Relaxed structures from a DFT study of cyclo[C(CCH2)CHCHCHCH] adsorbed on Ni-terminated δ-Ni2Si(100) (axes b < a < c)

They can include metastable forms and reference structures, such as a clean host or a free molecule. Learned potentials proposed many of the starting structures, and made any amorphous part.

A slab (C7H6Ni48Si24), relaxed in rev-vdW-DF2 with the first 32 atoms held:
85
Lattice="10.2355 0 0 -0.551 10.2207 0 0 0 22.5" pbc="T T F"
Ni 0.311 1.679 6
Ni 7.85 4.234 6
Ni 5.154 6.789 6
Ni 2.457 9.344 6
Ni 4.737 0.949 6.646
Ni 2.041 3.504 6.646
Ni 9.58 6.059 6.646
Ni 6.883 8.614 6.646
Si 9.008 0.055 6.872
Si 6.311 2.61 6.872
Si 3.615 5.165 6.872
Si 0.918 7.72 6.872
Si 2.542 1.332 7.232
Si -0.155 3.887 7.232
Si 7.384 6.443 7.232
Si 4.687 8.998 7.232
Ni 8.507 2.226 7.459
Ni 5.81 4.782 7.459
Ni 3.114 7.337 7.459
Ni 0.417 9.892 7.459
Ni 6.777 0.401 8.104
Ni 4.081 2.956 8.104
Ni 1.384 5.511 8.104
Ni 8.923 8.067 8.104
Ni 0.762 2.154 8.508
Ni 8.3 4.709 8.508
Ni 5.604 7.264 8.508
Ni 2.907 9.819 8.508
Ni 9.268 0.329 9.154
Ni 6.571 2.884 9.154
Ni 3.874 5.439 9.154
Ni 1.178 7.994 9.154
Si 4.982 1.225 9.303
Si 9.85 6.319 9.346
Si 7.132 8.88 9.297
Si 2.292 3.779 9.36
Si 8.754 2.485 9.743
Si 0.663 10.151 9.731
Si 6.053 5.04 9.79
Si 3.35 7.583 9.791
Ni 2.77 1.585 9.928
Ni 7.642 6.707 9.927
Ni 4.922 9.254 9.914
Ni 0.079 4.126 9.962
Ni 4.473 3.432 10.52
Ni 1.834 5.927 10.528
Ni 7.181 0.917 10.563
Ni 9.457 8.508 10.637
Ni 0.306 1.662 11.048
Ni 7.891 4.179 11.083
Ni 5.232 6.868 11.051
Ni 2.394 9.364 11.074
Ni 4.705 0.901 11.521
Ni 6.89 8.635 11.532
Ni 1.992 3.449 11.597
Ni 9.532 6.027 11.576
Si 8.993 0.057 11.791
Si 6.243 2.574 12.054
Si 0.886 7.641 12.119
Si 2.529 1.288 12.24
Ni 5.765 4.778 12.219
Si 7.361 6.426 12.25
Ni 3.12 7.285 12.213
Si -0.201 3.841 12.312
Si 3.522 5.059 12.311
Si 4.665 8.99 12.252
Ni 8.463 2.163 12.572
Ni 0.377 9.878 12.582
Ni 4.069 2.884 12.859
Ni 1.327 5.477 12.867
Ni 6.691 0.411 12.966
Ni 8.855 8.025 13.006
C 8.144 1.1 14.208
C 9.129 0.078 14.526
C 0.331 0.281 14.473
H 0.786 1.263 14.598
C 0.407 9.239 14.698
C 6.927 1.127 14.914
H 6.304 2.024 14.927
C 9.6 8.246 14.936
C 8.34 8.911 14.851
H 1.46 9.086 14.933
H 7.368 8.502 15.125
H 9.779 7.259 15.36
H 6.759 0.435 15.749

A slab (C7H6Ni48Si24), relaxed in rev-vdW-DF2 with the first 32 atoms held:
85
Lattice="10.2355 0 0 -0.551 10.2207 0 0 0 22.5" pbc="T T F"
Ni 0.311 1.679 6
Ni 7.85 4.234 6
Ni 5.154 6.789 6
Ni 2.457 9.344 6
Ni 4.737 0.949 6.646
Ni 2.041 3.504 6.646
Ni 9.58 6.059 6.646
Ni 6.883 8.614 6.646
Si 9.008 0.055 6.872
Si 6.311 2.61 6.872
Si 3.615 5.165 6.872
Si 0.918 7.72 6.872
Si 2.542 1.332 7.232
Si -0.155 3.887 7.232
Si 7.384 6.443 7.232
Si 4.687 8.998 7.232
Ni 8.507 2.226 7.459
Ni 5.81 4.782 7.459
Ni 3.114 7.337 7.459
Ni 0.417 9.892 7.459
Ni 6.777 0.401 8.104
Ni 4.081 2.956 8.104
Ni 1.384 5.511 8.104
Ni 8.923 8.067 8.104
Ni 0.762 2.154 8.508
Ni 8.3 4.709 8.508
Ni 5.604 7.264 8.508
Ni 2.907 9.819 8.508
Ni 9.268 0.329 9.154
Ni 6.571 2.884 9.154
Ni 3.874 5.439 9.154
Ni 1.178 7.994 9.154
Si 4.981 1.233 9.345
Si 9.842 6.318 9.305
Si 7.135 8.877 9.297
Si 2.301 3.77 9.36
Si 8.751 2.486 9.732
Si 0.66 10.153 9.742
Si 6.043 5.031 9.791
Si 3.357 7.593 9.791
Ni 0.084 4.129 9.929
Ni 7.627 6.69 9.914
Ni 4.937 9.269 9.926
Ni 2.766 1.578 9.962
Ni 4.47 3.428 10.527
Ni 1.836 5.928 10.521
Ni 7.187 0.957 10.636
Ni 9.416 8.497 10.564
Ni 0.292 1.673 11.048
Ni 7.872 4.173 11.074
Ni 5.226 6.871 11.051
Ni 2.394 9.381 11.085
Ni 9.533 6.024 11.523
Ni 6.902 8.622 11.532
Ni 4.703 0.899 11.574
Ni 1.985 3.453 11.597
Si 9.008 0.04 11.789
Si 6.229 2.572 12.116
Si 0.883 7.65 12.058
Si -0.203 3.87 12.242
Ni 5.757 4.784 12.213
Ni 3.109 7.29 12.219
Si 4.667 8.972 12.246
Si 2.493 1.283 12.312
Si 3.511 5.066 12.31
Si 7.376 6.419 12.253
Ni 8.487 2.184 12.58
Ni 0.35 9.848 12.575
Ni 4.045 2.897 12.866
Ni 1.309 5.494 12.859
Ni 6.73 0.327 13.005
Ni 8.937 7.981 12.968
C 9.534 9.479 14.205
C 9.002 0.177 14.525
C 9.112 1.625 14.479
H 10.061 2.142 14.617
C 7.811 2.167 14.709
C 7.082 10.069 14.849
C 6.888 1.063 14.943
H 7.589 3.208 14.939
H 0.335 7.7 14.929
C 9.636 8.267 14.915
H 6.735 9.072 15.116
H 5.891 1.175 15.365
H 8.957 8.059 15.752

A slab (C7H6Ni48Si24), relaxed in rev-vdW-DF2 with the first 32 atoms held:
85
Lattice="10.2355 0 0 -0.551 10.2207 0 0 0 22.5" pbc="T T F"
Ni 0.311 1.679 6
Ni 7.85 4.234 6
Ni 5.154 6.789 6
Ni 2.457 9.344 6
Ni 4.737 0.949 6.646
Ni 2.041 3.504 6.646
Ni 9.58 6.059 6.646
Ni 6.883 8.614 6.646
Si 9.008 0.055 6.872
Si 6.311 2.61 6.872
Si 3.615 5.165 6.872
Si 0.918 7.72 6.872
Si 2.542 1.332 7.232
Si -0.155 3.887 7.232
Si 7.384 6.443 7.232
Si 4.687 8.998 7.232
Ni 8.507 2.226 7.459
Ni 5.81 4.782 7.459
Ni 3.114 7.337 7.459
Ni 0.417 9.892 7.459
Ni 6.777 0.401 8.104
Ni 4.081 2.956 8.104
Ni 1.384 5.511 8.104
Ni 8.923 8.067 8.104
Ni 0.762 2.154 8.508
Ni 8.3 4.709 8.508
Ni 5.604 7.264 8.508
Ni 2.907 9.819 8.508
Ni 9.268 0.329 9.154
Ni 6.571 2.884 9.154
Ni 3.874 5.439 9.154
Ni 1.178 7.994 9.154
Si 4.99 1.211 9.271
Si 2.292 3.784 9.339
Si 9.834 6.335 9.366
Si 7.152 8.877 9.36
Si 6.064 5.053 9.7
Si 8.739 2.472 9.788
Si 3.352 7.571 9.796
Si 0.649 10.136 9.789
Ni 2.785 1.597 9.9
Ni 0.075 4.135 9.943
Ni 4.923 9.234 9.915
Ni 7.622 6.696 9.966
Ni 1.776 5.973 10.528
Ni 9.347 8.509 10.536
Ni 7.226 0.787 10.556
Ni 4.532 3.505 10.593
Ni 0.369 1.727 11.04
Ni 7.784 4.293 11.07
Ni 5.213 6.684 11.105
Ni 2.493 9.387 11.053
Ni 4.706 0.944 11.481
Ni 2.066 3.464 11.579
Ni 9.555 6.015 11.604
Ni 6.811 8.59 11.603
Si 6.281 2.574 11.887
Si 3.594 5.103 12.112
Si 2.539 1.297 12.23
Ni 8.508 2.213 12.194
Ni 3.094 7.315 12.202
Si 4.652 9.013 12.242
Ni 0.376 9.862 12.221
Si 8.36 10.192 12.243
Si -0.139 3.865 12.276
Si 7.356 6.413 12.304
Si 0.85 7.644 12.298
Ni 5.858 4.717 12.74
Ni 1.396 5.462 12.883
Ni 8.878 8.028 12.884
Ni 6.7 0.468 12.985
Ni 4.13 2.884 13.002
C 5.014 3.829 14.402
C 6.58 1.753 14.608
H 4.73 5.971 14.565
H 7.522 2.305 14.678
C 5.286 2.47 14.756
C 5.285 5.083 14.876
C 6.38 0.436 15.115
C 4.374 1.542 15.391
H 6.629 9.982 15.422
C 5.014 0.327 15.559
H 3.338 1.773 15.631
H 5.948 5.204 15.74
H 4.005 9.64 15.949

A slab (C7H6Ni48Si24), relaxed in rev-vdW-DF2 with the first 32 atoms held:
85
Lattice="10.2355 0 0 -0.551 10.2207 0 0 0 22.5" pbc="T T F"
Ni 0.311 1.679 6
Ni 7.85 4.234 6
Ni 5.154 6.789 6
Ni 2.457 9.344 6
Ni 4.737 0.949 6.646
Ni 2.041 3.504 6.646
Ni 9.58 6.059 6.646
Ni 6.883 8.614 6.646
Si 9.008 0.055 6.872
Si 6.311 2.61 6.872
Si 3.615 5.165 6.872
Si 0.918 7.72 6.872
Si 2.542 1.332 7.232
Si -0.155 3.887 7.232
Si 7.384 6.443 7.232
Si 4.687 8.998 7.232
Ni 8.507 2.226 7.459
Ni 5.81 4.782 7.459
Ni 3.114 7.337 7.459
Ni 0.417 9.892 7.459
Ni 6.777 0.401 8.104
Ni 4.081 2.956 8.104
Ni 1.384 5.511 8.104
Ni 8.923 8.067 8.104
Ni 0.762 2.154 8.508
Ni 8.3 4.709 8.508
Ni 5.604 7.264 8.508
Ni 2.907 9.819 8.508
Ni 9.268 0.329 9.154
Ni 6.571 2.884 9.154
Ni 3.874 5.439 9.154
Ni 1.178 7.994 9.154
Si 4.992 1.223 9.336
Si 2.308 3.774 9.334
Si 9.824 6.331 9.29
Si 7.138 8.88 9.339
Si 8.722 2.476 9.789
Si 6.031 5.02 9.781
Si 3.35 7.565 9.793
Si 0.644 10.136 9.78
Ni 2.768 1.575 9.92
Ni 0.087 4.138 9.874
Ni 4.916 9.246 9.91
Ni 7.614 6.691 9.965
Ni 7.193 0.825 10.53
Ni 4.477 3.381 10.527
Ni 1.811 5.927 10.587
Ni 9.332 8.515 10.56
Ni 0.333 1.728 11.044
Ni 2.497 9.382 11.035
Ni 7.889 4.317 11.063
Ni 5.223 6.84 11.062
Ni 9.569 6.079 11.503
Ni 4.707 0.924 11.563
Ni 1.985 3.5 11.565
Ni 6.886 8.571 11.573
Si 0.91 7.691 12.048
Si 8.944 0.022 12.209
Si 2.519 1.33 12.248
Ni 8.448 2.211 12.206
Si 10.024 3.879 12.174
Ni 5.735 4.732 12.182
Ni 3.121 7.311 12.226
Si 4.693 8.983 12.237
Ni 0.399 9.888 12.229
Si 6.217 2.538 12.268
Si 3.506 5.088 12.274
Si 7.342 6.361 12.378
Ni 6.738 0.373 12.877
Ni 4.025 2.915 12.889
Ni 8.958 8.108 12.939
Ni 1.277 5.505 12.999
C 8.099 6.67 14.127
C 9.116 5.715 14.577
H 7.082 8.53 14.622
H 8.025 3.778 14.655
C 8.963 4.322 14.75
C 0.293 6.031 14.778
C 7.98 7.921 14.757
C -0.005 3.756 14.991
C 0.982 4.806 15.008
H 0.66 7.029 15.021
H 0.2 2.701 15.168
H 1.987 4.702 15.416
H 8.561 8.127 15.662
